Relaxed structures from a DFT study of H2O adsorbed on Ir(111)

They can include metastable forms and reference structures, such as a clean host or a free molecule. Learned potentials proposed many of the starting structures, and made any amorphous part.

A slab (H2Ir96O), relaxed in rev-vdW-DF2 with the first 64 atoms held:
99
Lattice="10.9144 0 0 -5.4572 9.4522 0 0 0 27.5" pbc="T T F"
Ir 1.364 0.788 6
Ir 4.093 0.788 6
Ir 6.822 0.788 6
Ir 9.55 0.788 6
Ir 0 3.151 6
Ir 2.729 3.151 6
Ir 5.457 3.151 6
Ir 8.186 3.151 6
Ir -1.364 5.514 6
Ir 1.364 5.514 6
Ir 4.093 5.514 6
Ir 6.822 5.514 6
Ir -2.729 7.877 6
Ir 0 7.877 6
Ir 2.729 7.877 6
Ir 5.457 7.877 6
Ir 0 0 8.228
Ir 2.729 0 8.228
Ir 5.457 0 8.228
Ir 8.186 0 8.228
Ir -1.364 2.363 8.228
Ir 1.364 2.363 8.228
Ir 4.093 2.363 8.228
Ir 6.822 2.363 8.228
Ir -2.729 4.726 8.228
Ir 0 4.726 8.228
Ir 2.729 4.726 8.228
Ir 5.457 4.726 8.228
Ir -4.093 7.089 8.228
Ir -1.364 7.089 8.228
Ir 1.364 7.089 8.228
Ir 4.093 7.089 8.228
Ir 0 1.575 10.456
Ir 2.729 1.575 10.456
Ir 5.457 1.575 10.456
Ir 8.186 1.575 10.456
Ir -1.364 3.938 10.456
Ir 1.364 3.938 10.456
Ir 4.093 3.938 10.456
Ir 6.822 3.938 10.456
Ir -2.729 6.301 10.456
Ir 0 6.301 10.456
Ir 2.729 6.301 10.456
Ir 5.457 6.301 10.456
Ir -4.093 8.665 10.456
Ir -1.364 8.665 10.456
Ir 1.364 8.665 10.456
Ir 4.093 8.665 10.456
Ir 1.364 0.788 12.684
Ir 4.093 0.788 12.684
Ir 6.822 0.788 12.684
Ir 9.55 0.788 12.684
Ir 0 3.151 12.684
Ir 2.729 3.151 12.684
Ir 5.457 3.151 12.684
Ir 8.186 3.151 12.684
Ir -1.364 5.514 12.684
Ir 1.364 5.514 12.684
Ir 4.093 5.514 12.684
Ir 6.822 5.514 12.684
Ir -2.729 7.877 12.684
Ir 0 7.877 12.684
Ir 2.729 7.877 12.684
Ir 5.457 7.877 12.684
Ir 5.463 0.003 14.92
Ir 8.188 -0.001 14.902
Ir -1.359 2.361 14.896
Ir 1.37 2.361 14.9
Ir 4.106 2.356 14.924
Ir 6.822 2.358 14.919
Ir -2.723 4.722 14.896
Ir 0.004 4.724 14.902
Ir 2.734 4.723 14.9
Ir 5.463 4.721 14.9
Ir -4.089 7.087 14.902
Ir -1.358 7.087 14.897
Ir 1.368 7.086 14.895
Ir 4.098 7.088 14.902
Ir -5.454 9.448 14.902
Ir -2.722 9.45 14.901
Ir 0.011 1.569 17.083
Ir 2.722 1.565 17.081
Ir 5.463 1.572 17.128
Ir 8.218 1.567 17.082
Ir -1.351 3.931 17.083
Ir 1.376 3.932 17.083
Ir 4.099 3.949 17.082
Ir 6.84 3.947 17.082
Ir -2.716 6.294 17.083
Ir 0.013 6.294 17.083
Ir 2.74 6.295 17.083
Ir 5.47 6.295 17.084
Ir -1.362 8.644 17.081
Ir 1.388 8.641 17.083
Ir -4.081 8.656 17.083
Ir 4.105 8.658 17.086
O 5.523 1.55 19.41
H 5.84 0.642 19.6
H 6.282 2.14 19.604
